Relaxed structures from a DFT study of N on O's site in amorphous InGaZnO4

They can include metastable forms and reference structures, such as a clean host or a free molecule. Learned potentials proposed many of the starting structures, and made any amorphous part.

A periodic cell (24 Ga, 24 In, 1 N, 95 O and 24 Zn atoms, charge +1), relaxed in r2SCAN:
168
Lattice="12.9211 0 0 0 12.9211 0 0 0 12.9211" pbc="T T T"
O 8.69 4.219 0.034
O 10.713 6.894 0.004
Zn 11.92 5.291 0.057
Ga 8.849 6.836 0.092
O 3.553 12.306 0.064
O 5.747 7.462 0.331
O 9.144 11.589 0.297
Ga 10.177 0.178 0.515
In 3.596 4.688 0.54
O 2.716 6.706 0.541
Ga 4.062 8.083 0.787
O 1.232 11.11 0.754
O 11.29 9.703 1.019
O 5.702 4.769 1.239
O 6.384 1.277 1.253
O 3.427 2.493 1.336
O 9.551 1.7 1.369
Ga 12.468 11.014 1.382
O 0.528 2.564 1.479
In 12.076 7.83 1.476
O 11.65 12.71 1.532
O 3.803 9.671 1.637
O 12.751 5.796 1.704
O 8.094 6.597 1.824
In 7.616 10.876 1.751
In 11.463 2.793 1.985
Ga 6.212 6.451 1.964
In 2.882 11.477 1.982
Ga 7.913 1.42 2.245
Zn 4.804 1.485 2.391
Ga 1.972 3.159 2.385
Zn 1.593 6.46 2.386
O 2.793 4.846 2.486
O 4.569 7.275 2.599
O 0.908 8.381 2.568
O 6.134 10.168 3.013
O 7.931 12.647 3.046
O 3.605 0.118 3.073
O 10.565 4.291 3.092
Zn 9.309 5.759 3.056
O 8.834 9.926 3.128
O 10.763 7.237 3.221
O 12.711 10.916 3.232
O 8.076 2.498 3.694
Zn 12.094 5.555 3.738
In 4.262 9.163 3.661
O 4.983 2.733 3.83
In 12.12 12.794 3.792
O 11.653 1.887 3.924
O 6.219 5.814 3.923
Ga 0.921 9.634 3.911
Zn 3.993 5.939 3.959
Ga 9.846 8.641 3.951
O 2.571 10.542 3.957
O 1.894 2.719 4.148
O 0.971 6.086 4.268
Zn 9.877 2.876 4.38
In 6.659 3.803 4.406
Ga 7.225 9.602 4.38
O 8.195 8.074 4.75
Ga 7.538 12.651 4.849
Ga 3.554 2.997 4.949
O 8.652 5.257 4.966
In 3.023 12.691 5.014
O 0.947 0.163 5.074
O 3.354 7.616 5.094
Ga 7.362 6.567 5.243
O 10.671 9.525 5.31
In 0.237 2.621 5.423
O 5.521 9.287 5.364
O 5.848 0.021 5.473
O 12.016 4.458 5.488
O 3.842 4.729 5.463
Ga 1.576 7.258 5.475
O 0.619 8.851 5.602
O 7.7 10.889 5.661
O 11.377 12.357 5.673
O 8.816 0.219 6.084
O 3.528 1.57 6.133
In 9.788 11.196 6.243
O 9.717 2.903 6.264
O 6.339 3.461 6.408
In 10.126 4.889 6.581
Zn 4.713 7.917 6.588
O 3.5 11.502 6.616
In 5.565 11.082 6.663
Ga 12.894 12.653 6.654
O 6.488 6.796 6.838
In 11.798 8.723 6.89
In 5.687 1.523 6.996
O 1.591 3.631 7.025
O 10.622 6.974 7.004
Zn 0.109 5.038 7.073
O 0.051 1.487 7.216
O 1.343 6.516 7.205
Ga 9.015 1.616 7.297
In 3.088 5.125 7.326
Zn 6.728 4.915 7.571
O 0.414 11.188 7.622
Zn 2.227 10.676 7.7
Zn 2.378 1.995 7.802
O 5.457 9.515 8.049
O 10.646 10.31 7.963
O 3.985 6.857 8.055
O 11.591 4.386 8.185
O 8.627 5.331 8.152
O 7.465 1.654 8.258
O 5.693 12.471 8.279
Zn 6.685 8.077 8.439
Ga 9.503 6.957 8.485
O 10.296 1.322 8.589
O 4.41 2.037 8.573
Zn 11.937 2.407 8.56
Zn 1.661 7.727 8.781
O 8.475 8.405 8.875
O 12.696 8.451 8.922
O 2.725 9.308 8.896
O 2.12 0.57 9.128
Zn 7.25 0.083 9.325
O 3.249 4.413 9.321
O 6.167 4.998 9.416
In 12.335 10.52 9.434
Zn 9.394 9.965 9.451
In 4.147 0.143 9.586
Ga 4.405 9.52 9.594
O 8.88 11.87 9.936
Ga 11.326 4.7 10.002
In 4.471 6.32 10.026
O 10.416 6.422 9.969
O 11.941 12.578 9.952
Ga 10.238 0.283 10.063
In 4.98 3.311 10.112
Zn 8.17 4.726 10.088
O 12.806 3.135 10.203
Ga 0.792 0.079 10.312
O 5.558 8.177 10.314
O 9.838 3.653 10.382
O 2.242 6.646 10.419
In 1.492 4.558 10.453
O 1.112 11.174 10.5
O 4.18 11.122 10.553
O 10.835 9.652 10.798
In 11.731 7.683 10.933
O 12.604 5.591 11.113
O 6.555 12.87 11.173
O 4.35 1.538 11.259
O 6.675 3.104 11.429
O 4.696 4.982 11.67
Zn 7.951 11.651 11.689
O 9.983 1.064 11.759
O 0.953 0.893 11.931
Ga 1.904 7.536 12.005
Zn 6.588 8.671 12.021
O 3.254 8.83 11.999
In 2.398 10.706 11.966
Ga 9.745 2.96 12.067
N 8.137 5.339 12.051
O 2.077 3.646 12.221
Zn 5.213 11.715 12.191
Zn 6.191 1.491 12.287
Zn 0.197 2.651 12.256
O 0.262 8.178 12.343
O 8.488 8.523 12.363
Ga 6.429 4.652 12.465
In 2.801 1.442 12.606
Zn 9.967 9.733 12.584
O 6.634 10.567 12.761
O 11.391 3.388 12.867

A periodic cell (24 Ga, 24 In, 1 N, 95 O and 24 Zn atoms, charge +1), relaxed in HSE06:
168
Lattice="12.9211 0 0 0 12.9211 0 0 0 12.9211" pbc="T T T"
O 8.682 4.2 0.001
O 10.706 6.896 0.002
Zn 11.916 5.299 0.053
Ga 8.844 6.823 0.084
O 3.553 12.295 0.067
O 5.739 7.464 0.336
O 9.148 11.589 0.311
Ga 10.183 0.173 0.529
In 3.583 4.696 0.536
O 2.722 6.711 0.543
Ga 4.061 8.08 0.8
O 1.244 11.109 0.766
O 11.308 9.699 1.005
O 5.676 4.779 1.214
O 6.388 1.293 1.258
O 3.41 2.478 1.334
O 9.561 1.68 1.397
Ga 12.478 11.008 1.387
O 0.515 2.577 1.488
In 12.065 7.829 1.475
O 11.659 12.699 1.532
O 12.737 5.809 1.704
O 3.814 9.66 1.658
O 8.086 6.571 1.812
In 7.614 10.888 1.767
In 11.458 2.792 1.99
Ga 6.21 6.439 1.96
In 2.894 11.458 1.986
Ga 7.913 1.426 2.254
Zn 4.796 1.483 2.395
Ga 1.968 3.155 2.382
Zn 1.575 6.456 2.386
O 2.78 4.841 2.473
O 4.588 7.273 2.615
O 0.883 8.377 2.569
O 6.139 10.176 3.02
O 3.615 0.089 3.078
O 10.57 4.286 3.088
Zn 9.308 5.757 3.062
O 8.835 9.943 3.131
O 7.911 12.657 3.057
O 10.748 7.247 3.21
O 12.713 10.918 3.232
O 8.069 2.524 3.686
Zn 12.088 5.567 3.738
In 4.268 9.162 3.669
O 4.962 2.733 3.836
In 12.133 12.794 3.784
O 11.659 1.879 3.92
O 6.233 5.78 3.925
Ga 9.828 8.642 3.944
Ga 0.915 9.63 3.906
O 2.567 10.52 3.945
Zn 3.997 5.932 3.966
O 1.884 2.722 4.147
O 0.966 6.096 4.275
Zn 9.873 2.889 4.386
In 6.635 3.78 4.42
Ga 7.218 9.613 4.387
O 8.167 8.068 4.705
Ga 7.559 12.643 4.865
Ga 3.537 2.996 4.958
O 8.678 5.275 4.984
In 3.014 12.699 5.006
O 0.952 0.153 5.063
O 3.354 7.617 5.094
Ga 7.369 6.558 5.234
O 10.649 9.494 5.322
In 0.227 2.631 5.411
O 5.514 9.309 5.366
O 5.886 0.031 5.511
O 12.006 4.452 5.485
O 3.829 4.723 5.473
Ga 1.578 7.265 5.477
O 0.606 8.847 5.6
O 11.398 12.319 5.647
O 7.713 10.886 5.669
O 8.86 0.202 6.073
O 3.532 1.564 6.13
In 9.806 11.181 6.229
O 9.701 2.907 6.271
O 6.334 3.461 6.416
In 10.124 4.883 6.595
Zn 4.719 7.916 6.584
O 3.502 11.495 6.576
Ga 12.893 12.66 6.638
In 5.556 11.095 6.665
O 6.502 6.806 6.827
In 11.789 8.71 6.889
In 5.694 1.529 7.011
O 1.594 3.629 7.013
O 10.631 6.964 7.018
Zn 0.113 5.035 7.056
O 0.023 1.496 7.181
O 1.349 6.517 7.202
Ga 9.037 1.593 7.295
In 3.075 5.127 7.328
Zn 6.724 4.93 7.576
O 0.428 11.228 7.641
Zn 2.228 10.677 7.669
Zn 2.392 2.001 7.801
O 3.999 6.836 8.047
O 5.471 9.529 8.045
O 10.661 10.313 7.951
O 7.478 1.607 8.232
O 11.596 4.393 8.182
O 8.629 5.336 8.165
O 5.663 12.467 8.295
Zn 6.699 8.097 8.434
Ga 9.512 6.954 8.492
O 10.3 1.323 8.606
O 4.418 2.042 8.578
Zn 11.942 2.415 8.555
Zn 1.658 7.735 8.785
O 8.491 8.405 8.871
O 12.697 8.467 8.91
O 2.742 9.308 8.859
O 2.122 0.575 9.132
Zn 7.237 0.06 9.327
O 3.224 4.41 9.317
O 6.148 4.996 9.416
Zn 9.415 9.968 9.444
In 12.345 10.523 9.426
In 4.137 0.155 9.593
Ga 4.408 9.533 9.578
Ga 11.341 4.705 9.996
In 4.47 6.33 10.014
O 10.438 6.429 9.966
O 8.883 11.871 9.95
O 11.944 12.571 9.965
Ga 10.244 0.277 10.073
In 4.951 3.324 10.114
Zn 8.17 4.72 10.092
O 12.82 3.152 10.199
Ga 0.797 0.071 10.312
O 5.541 8.186 10.309
O 9.856 3.663 10.382
O 2.249 6.657 10.423
In 1.496 4.569 10.471
O 4.17 11.125 10.546
O 1.107 11.17 10.515
O 10.849 9.647 10.792
In 11.735 7.686 10.934
O 12.611 5.592 11.11
O 6.552 12.878 11.185
O 4.332 1.539 11.254
O 6.631 3.119 11.422
O 4.673 5.006 11.66
Zn 7.953 11.677 11.711
O 9.989 1.062 11.771
O 0.972 0.901 11.919
Ga 1.909 7.541 12.01
Zn 6.586 8.677 12.039
O 3.236 8.848 12.026
In 2.395 10.716 11.973
Ga 9.77 2.962 12.055
N 8.138 5.307 12.063
O 2.081 3.657 12.227
Zn 5.214 11.704 12.177
Zn 6.187 1.505 12.289
Zn 0.207 2.654 12.26
O 0.259 8.152 12.338
Ga 6.404 4.671 12.443
O 8.489 8.508 12.357
In 2.807 1.429 12.611
Zn 9.971 9.721 12.584
O 6.643 10.576 12.78
O 11.395 3.389 12.876

A periodic cell (24 Ga, 24 In, 96 O and 24 Zn atoms), relaxed in r2SCAN:
168
Lattice="12.9211 0 0 0 12.9211 0 0 0 12.9211" pbc="T T T"
Zn 11.899 5.224 0.035
O 3.532 12.279 0.038
O 5.715 7.486 0.32
O 9.183 11.522 0.281
O 8.324 3.118 0.523
In 3.641 4.633 0.468
O 2.693 6.662 0.507
Ga 10.307 0.029 0.566
Ga 4.014 8.05 0.749
O 1.288 10.956 0.743
O 11.291 9.608 1.014
O 6.355 1.209 1.15
O 5.736 4.722 1.139
O 3.447 2.449 1.294
Ga 12.541 10.846 1.391
O 0.532 2.484 1.478
In 12.048 7.731 1.454
O 11.833 12.564 1.485
O 3.817 9.641 1.593
O 9.826 1.379 1.679
O 12.734 5.718 1.683
O 8.074 6.418 1.701
In 7.587 10.979 1.752
Ga 6.177 6.418 1.884
Ga 7.979 1.62 1.982
In 11.489 2.743 2.025
In 2.905 11.44 1.97
Ga 1.997 3.112 2.342
Zn 1.591 6.388 2.338
Zn 4.841 1.438 2.352
O 2.822 4.799 2.424
O 0.888 8.304 2.544
O 4.532 7.226 2.566
O 7.839 12.748 2.944
Zn 9.29 5.707 3.033
O 6.108 10.178 2.976
O 3.614 0.089 3.058
O 10.563 4.25 3.1
O 8.826 9.964 3.099
O 10.717 7.198 3.176
O 12.719 10.82 3.246
O 8.077 2.526 3.576
In 4.261 9.119 3.624
Zn 12.078 5.488 3.746
In 12.164 12.747 3.727
O 4.971 2.713 3.788
O 6.194 5.778 3.861
Zn 3.986 5.897 3.936
Ga 9.814 8.628 3.874
Ga 0.939 9.551 3.9
O 2.577 10.468 3.924
O 11.694 1.845 3.965
O 1.91 2.675 4.108
O 0.969 6.011 4.226
Zn 9.862 2.771 4.346
Ga 7.205 9.6 4.325
In 6.666 3.77 4.359
O 8.14 8.036 4.608
Ga 7.54 12.681 4.745
Ga 3.554 2.983 4.926
O 8.614 5.249 4.944
In 3.04 12.734 5.012
O 0.962 0.129 5.053
O 3.328 7.57 5.098
Ga 7.317 6.554 5.186
O 5.518 9.241 5.319
O 10.61 9.437 5.293
O 5.859 0.018 5.438
In 0.245 2.593 5.416
O 11.964 4.447 5.507
O 3.824 4.714 5.461
Ga 1.545 7.181 5.451
O 0.588 8.774 5.586
O 7.679 10.891 5.601
O 11.402 12.247 5.59
O 8.847 0.199 5.993
O 3.547 1.594 6.155
O 9.659 2.864 6.224
In 9.775 11.156 6.172
O 6.337 3.442 6.359
In 10.067 4.841 6.565
Zn 4.668 7.881 6.586
In 5.574 11.059 6.594
O 3.508 11.468 6.551
Ga 12.878 12.618 6.612
O 6.46 6.794 6.791
O 1.507 3.591 6.908
In 11.751 8.656 6.867
In 5.698 1.507 6.96
O 10.575 6.914 7.021
Zn 0.031 4.982 7.117
O 12.84 1.437 7.173
O 1.287 6.466 7.189
Ga 9.023 1.554 7.266
In 3.013 5.096 7.312
Zn 6.669 4.907 7.519
Zn 2.231 10.634 7.619
O 0.429 11.168 7.593
Zn 2.48 2.17 7.944
O 10.638 10.286 7.918
O 5.408 9.463 7.968
O 3.941 6.789 8.087
O 7.463 1.57 8.192
O 11.496 4.33 8.226
O 8.562 5.271 8.159
O 5.682 12.388 8.254
Zn 6.693 8.091 8.383
Ga 9.453 6.88 8.503
O 4.516 2.001 8.596
Zn 11.918 2.352 8.562
O 10.22 1.351 8.657
Zn 1.654 7.689 8.753
O 8.473 8.38 8.843
O 2.717 9.283 8.846
O 12.679 8.411 8.89
O 2.136 0.617 9.135
O 2.945 4.039 9.142
Zn 7.247 0.018 9.275
O 6.04 5.005 9.332
Zn 9.407 9.933 9.428
In 12.343 10.486 9.388
Ga 4.397 9.537 9.538
In 4.166 0.135 9.57
O 8.885 11.831 9.929
O 11.944 12.552 9.877
O 10.362 6.372 9.989
Ga 10.242 0.241 10.084
In 4.86 3.365 10.14
Ga 11.214 4.608 10.058
Zn 7.953 4.655 10.102
In 4.518 6.405 10.08
Ga 0.793 0.055 10.272
O 12.663 3.072 10.252
O 5.577 8.24 10.289
O 2.195 6.58 10.358
In 1.432 4.502 10.483
O 1.113 11.148 10.467
O 4.176 11.108 10.531
O 9.662 3.713 10.613
O 10.849 9.619 10.772
In 11.714 7.629 10.894
O 12.552 5.534 11.099
O 6.554 12.858 11.123
O 4.328 1.531 11.255
O 6.662 3.16 11.314
O 4.36 4.934 11.495
Zn 7.963 11.667 11.695
O 10.035 0.953 11.824
O 0.909 0.825 11.918
O 7.852 5.631 11.873
O 3.224 8.765 11.938
In 2.412 10.667 11.925
Ga 1.878 7.463 11.958
Zn 6.589 8.684 12.031
Zn 6.178 1.512 12.191
Ga 9.651 2.806 12.196
O 1.967 3.562 12.243
Zn 5.212 11.735 12.183
Zn 0.113 2.572 12.263
O 0.234 8.095 12.319
O 8.488 8.535 12.336
In 2.755 1.414 12.579
Zn 9.979 9.712 12.568
Ga 6.991 4.275 12.785
O 6.634 10.594 12.757
O 11.299 3.351 12.917
Ga 8.804 6.819 12.906
O 10.663 6.804 12.887

A periodic cell (24 Ga, 24 In, 1 N, 95 O and 24 Zn atoms, net moment 1 μB), relaxed in r2SCAN:
168
Lattice="12.9211 0 0 0 12.9211 0 0 0 12.9211" pbc="T T T"
Zn 11.957 5.225 0.073
O 3.651 12.278 0.062
Ga 8.917 6.875 0.194
O 8.329 3.656 0.286
O 9.054 11.493 0.26
In 3.712 4.694 0.483
O 2.859 6.748 0.483
Ga 9.993 0.086 0.619
O 5.949 7.827 0.599
Ga 4.127 8.163 0.79
O 1.264 11.21 0.861
O 11.447 9.721 1.045
O 5.816 4.85 1.119
O 6.46 1.464 1.165
O 3.48 2.46 1.341
In 7.518 9.841 1.293
O 0.54 2.59 1.443
O 9.632 1.65 1.49
In 12.126 7.827 1.488
Ga 12.52 11.082 1.53
Ga 7.939 2.445 1.643
O 12.916 5.871 1.578
O 11.497 12.646 1.613
O 3.714 9.689 1.676
O 8.15 6.528 1.885
In 11.481 2.712 2.037
Ga 6.242 6.466 1.998
In 2.952 11.557 2.022
Ga 2.009 3.18 2.324
Zn 1.696 6.52 2.33
Zn 4.92 1.497 2.385
O 2.851 4.855 2.413
O 4.523 7.268 2.595
O 0.941 8.431 2.622
O 6.151 10.048 2.836
O 10.79 4.421 2.923
O 8.83 9.974 2.995
O 3.762 0.116 3.144
Zn 9.413 5.71 3.107
O 10.781 7.316 3.186
O 8.118 2.948 3.365
O 12.581 10.973 3.393
Zn 12.226 5.446 3.696
In 4.218 9.165 3.662
O 4.987 2.812 3.774
In 11.296 12.6 3.841
O 11.578 1.781 3.946
Zn 3.97 5.946 3.948
O 6.209 5.894 3.925
Ga 9.846 8.71 3.899
Ga 0.864 9.697 3.961
O 2.527 10.608 4.002
O 9.17 0.219 4.058
O 1.887 2.738 4.09
O 1.035 6.054 4.211
Ga 7.251 9.746 4.267
Zn 9.619 2.169 4.361
In 6.644 3.879 4.39
O 8.167 8.18 4.672
Ga 3.543 2.999 4.891
O 8.654 5.328 4.968
In 2.921 12.713 5.016
O 3.332 7.655 5.1
O 0.905 0.233 5.154
Ga 7.396 6.665 5.194
Ga 7.873 12.759 5.245
O 5.513 9.426 5.304
In 0.212 2.433 5.362
O 3.857 4.728 5.438
O 10.623 9.502 5.36
O 6.109 0.17 5.482
O 12.021 4.339 5.517
Ga 1.548 7.242 5.452
O 0.569 8.81 5.613
O 7.761 10.894 5.654
O 11.251 12.36 5.894
O 3.572 1.585 6.085
O 9.536 2.73 6.199
O 6.386 3.459 6.366
In 10.105 4.734 6.458
In 9.777 11.069 6.496
Zn 4.682 8.008 6.57
In 5.616 11.176 6.623
O 3.557 11.609 6.647
Ga 12.88 12.637 6.672
O 6.494 6.888 6.787
In 11.768 8.57 6.901
In 5.676 1.604 7.001
O 1.583 3.571 6.976
O 10.559 6.856 7.004
O 8.636 12.872 6.999
Zn 0.075 4.909 7.101
O 1.27 6.459 7.162
O 12.908 1.467 7.27
In 3.032 5.097 7.279
Zn 6.664 5.014 7.439
Ga 9.08 1.656 7.565
O 0.44 11.165 7.621
Zn 2.271 10.735 7.693
Zn 2.345 1.96 7.783
O 3.92 6.853 7.976
O 5.418 9.587 8.006
O 8.615 5.155 8.06
O 10.713 10.119 8.066
O 5.786 12.602 8.224
O 11.536 4.312 8.278
Ga 9.361 6.84 8.433
Zn 6.635 8.14 8.4
O 4.354 2.045 8.547
O 7.519 1.992 8.553
Zn 12.058 2.392 8.705
Zn 1.686 7.673 8.733
O 8.433 8.374 8.848
O 2.701 9.293 8.834
O 10.3 1.548 8.909
O 12.725 8.373 8.944
O 2.134 0.512 9.098
O 6.015 4.872 9.211
Zn 7.353 0.12 9.271
O 3.142 4.41 9.283
In 12.411 10.471 9.437
In 4.175 0.145 9.536
Zn 9.421 9.869 9.525
Zn 7.869 3.757 9.574
Ga 4.358 9.522 9.57
In 4.434 6.247 9.934
O 8.936 11.841 9.917
O 11.962 12.548 9.932
Ga 11.014 4.822 9.975
O 10.298 6.537 9.967
In 4.836 3.326 10.12
Ga 10.276 0.246 10.172
O 5.481 8.105 10.181
Ga 0.802 0.124 10.323
O 0.183 2.788 10.273
O 2.218 6.623 10.409
In 1.425 4.499 10.474
O 4.14 11.147 10.464
O 1.12 11.185 10.536
O 9.605 3.806 10.582
O 10.882 9.611 10.824
In 11.785 7.634 10.903
O 12.474 5.444 11.014
O 6.571 12.86 11.12
O 4.376 1.535 11.235
O 6.723 3.143 11.211
O 4.771 4.978 11.609
Zn 7.924 11.567 11.623
Zn 6.735 8.182 11.746
O 9.926 1.015 11.847
N 7.573 6.297 11.88
O 1.016 0.768 12.023
Ga 1.981 7.558 11.978
O 3.293 8.9 11.987
In 2.376 10.761 12.033
Zn 5.242 11.608 12.08
Zn 6.232 1.51 12.173
Ga 9.692 2.908 12.176
O 2.159 3.645 12.229
Zn 0.203 2.551 12.3
O 0.309 8.124 12.307
O 6.587 10.284 12.316
Ga 6.741 4.65 12.378
In 2.851 1.436 12.608
Zn 10.164 9.882 12.604
O 8.633 8.704 12.839
O 11.36 3.36 12.873
O 10.744 6.82 12.898

A periodic cell (24 Ga, 24 In, 1 N, 95 O and 24 Zn atoms, net moment 1 μB), relaxed in HSE06:
168
Lattice="12.9211 0 0 0 12.9211 0 0 0 12.9211" pbc="T T T"
Zn 11.938 5.243 0.073
O 3.641 12.265 0.054
Ga 8.903 6.891 0.21
O 8.32 3.631 0.273
O 9.063 11.504 0.26
In 3.703 4.705 0.474
O 2.855 6.75 0.486
Ga 10.002 0.094 0.619
O 5.918 7.805 0.599
Ga 4.115 8.161 0.809
O 1.269 11.226 0.872
O 11.471 9.724 1.026
O 5.795 4.851 1.102
O 6.463 1.465 1.168
O 3.462 2.432 1.336
In 7.538 9.882 1.307
O 0.528 2.598 1.442
O 9.639 1.649 1.499
In 12.112 7.833 1.494
Ga 12.527 11.083 1.54
Ga 7.943 2.438 1.645
O 12.893 5.888 1.583
O 11.495 12.637 1.614
O 3.715 9.681 1.705
O 8.136 6.504 1.881
In 11.48 2.723 2.038
Ga 6.231 6.458 1.992
In 2.958 11.545 2.025
Ga 2.007 3.167 2.315
Zn 1.678 6.516 2.323
Zn 4.911 1.492 2.385
O 2.839 4.843 2.391
O 4.526 7.265 2.617
O 0.913 8.437 2.627
O 6.163 10.05 2.827
O 10.796 4.42 2.922
O 8.834 9.995 3.008
O 3.767 0.09 3.148
Zn 9.415 5.71 3.113
O 10.761 7.333 3.172
O 8.104 2.953 3.365
O 12.573 10.982 3.397
Zn 12.231 5.449 3.697
In 4.218 9.164 3.674
O 4.965 2.81 3.774
In 11.28 12.61 3.822
O 11.582 1.778 3.937
O 6.218 5.863 3.923
Ga 9.827 8.712 3.9
Zn 3.964 5.938 3.955
Ga 0.853 9.701 3.961
O 2.517 10.599 3.998
O 9.17 0.227 4.068
O 1.877 2.745 4.087
O 1.041 6.069 4.213
Ga 7.244 9.755 4.268
Zn 9.616 2.177 4.366
In 6.62 3.857 4.385
O 8.138 8.173 4.632
Ga 3.526 3 4.897
O 8.677 5.344 4.981
In 2.927 12.716 5.012
O 3.331 7.666 5.108
O 0.931 0.246 5.169
Ga 7.399 6.654 5.181
O 5.509 9.45 5.296
Ga 7.887 12.751 5.259
In 0.208 2.429 5.354
O 3.839 4.723 5.447
O 10.598 9.469 5.378
O 6.132 0.173 5.511
O 12.02 4.332 5.514
Ga 1.55 7.251 5.457
O 0.553 8.807 5.614
O 7.771 10.892 5.656
O 11.271 12.319 5.858
O 3.583 1.584 6.083
O 9.542 2.73 6.209
O 6.384 3.455 6.358
In 10.108 4.729 6.464
In 9.793 11.061 6.483
Zn 4.689 8.003 6.567
In 5.612 11.186 6.622
O 3.562 11.601 6.62
Ga 12.877 12.644 6.658
O 6.504 6.888 6.773
In 11.758 8.56 6.903
In 5.681 1.609 7.006
O 1.591 3.565 6.978
O 10.574 6.847 7.018
O 8.673 12.86 6.994
Zn 0.081 4.9 7.091
O 12.87 1.473 7.243
O 1.28 6.457 7.16
In 3.024 5.096 7.285
Zn 6.669 5.014 7.438
Ga 9.1 1.643 7.567
O 0.446 11.201 7.642
Zn 2.266 10.731 7.663
Zn 2.374 1.964 7.785
O 3.943 6.827 7.972
O 5.444 9.59 7.992
O 8.62 5.153 8.061
O 10.721 10.123 8.056
O 5.776 12.604 8.227
O 11.539 4.319 8.274
Ga 9.376 6.825 8.443
Zn 6.653 8.141 8.393
O 7.538 1.978 8.545
O 4.371 2.045 8.553
Zn 12.063 2.398 8.701
Zn 1.679 7.678 8.741
O 2.726 9.283 8.786
O 10.312 1.531 8.915
O 8.448 8.357 8.851
O 12.722 8.385 8.939
O 2.144 0.52 9.109
O 6.007 4.865 9.206
Zn 7.347 0.115 9.275
O 3.129 4.407 9.284
In 12.41 10.467 9.431
In 4.18 0.153 9.544
Ga 4.368 9.53 9.537
Zn 9.432 9.868 9.513
Zn 7.879 3.746 9.575
In 4.442 6.248 9.926
O 8.937 11.843 9.93
Ga 11.042 4.812 9.98
O 10.322 6.526 9.966
O 11.968 12.532 9.956
In 4.828 3.336 10.119
Ga 10.285 0.239 10.181
O 5.468 8.111 10.174
Ga 0.816 0.088 10.317
O 0.155 2.85 10.278
O 2.231 6.632 10.413
O 4.141 11.145 10.441
In 1.435 4.512 10.493
O 1.123 11.161 10.541
O 9.624 3.803 10.58
O 10.884 9.604 10.819
In 11.782 7.636 10.906
O 12.486 5.46 11.022
O 6.563 12.865 11.127
O 4.369 1.542 11.23
O 6.708 3.156 11.207
O 4.756 4.983 11.598
Zn 7.92 11.587 11.638
Zn 6.703 8.199 11.766
O 9.937 1.018 11.852
N 7.564 6.304 11.896
O 1.032 0.783 11.992
Ga 1.981 7.562 11.982
O 3.27 8.915 12.022
In 2.365 10.764 12.046
Zn 5.234 11.593 12.061
Zn 6.229 1.521 12.173
Ga 9.7 2.912 12.173
O 2.167 3.651 12.233
Zn 0.2 2.555 12.293
O 0.304 8.106 12.297
O 6.595 10.293 12.337
Ga 6.735 4.651 12.377
In 2.853 1.43 12.598
Zn 10.168 9.877 12.608
O 11.355 3.369 12.882
O 10.726 6.834 12.901
O 8.627 8.716 12.878
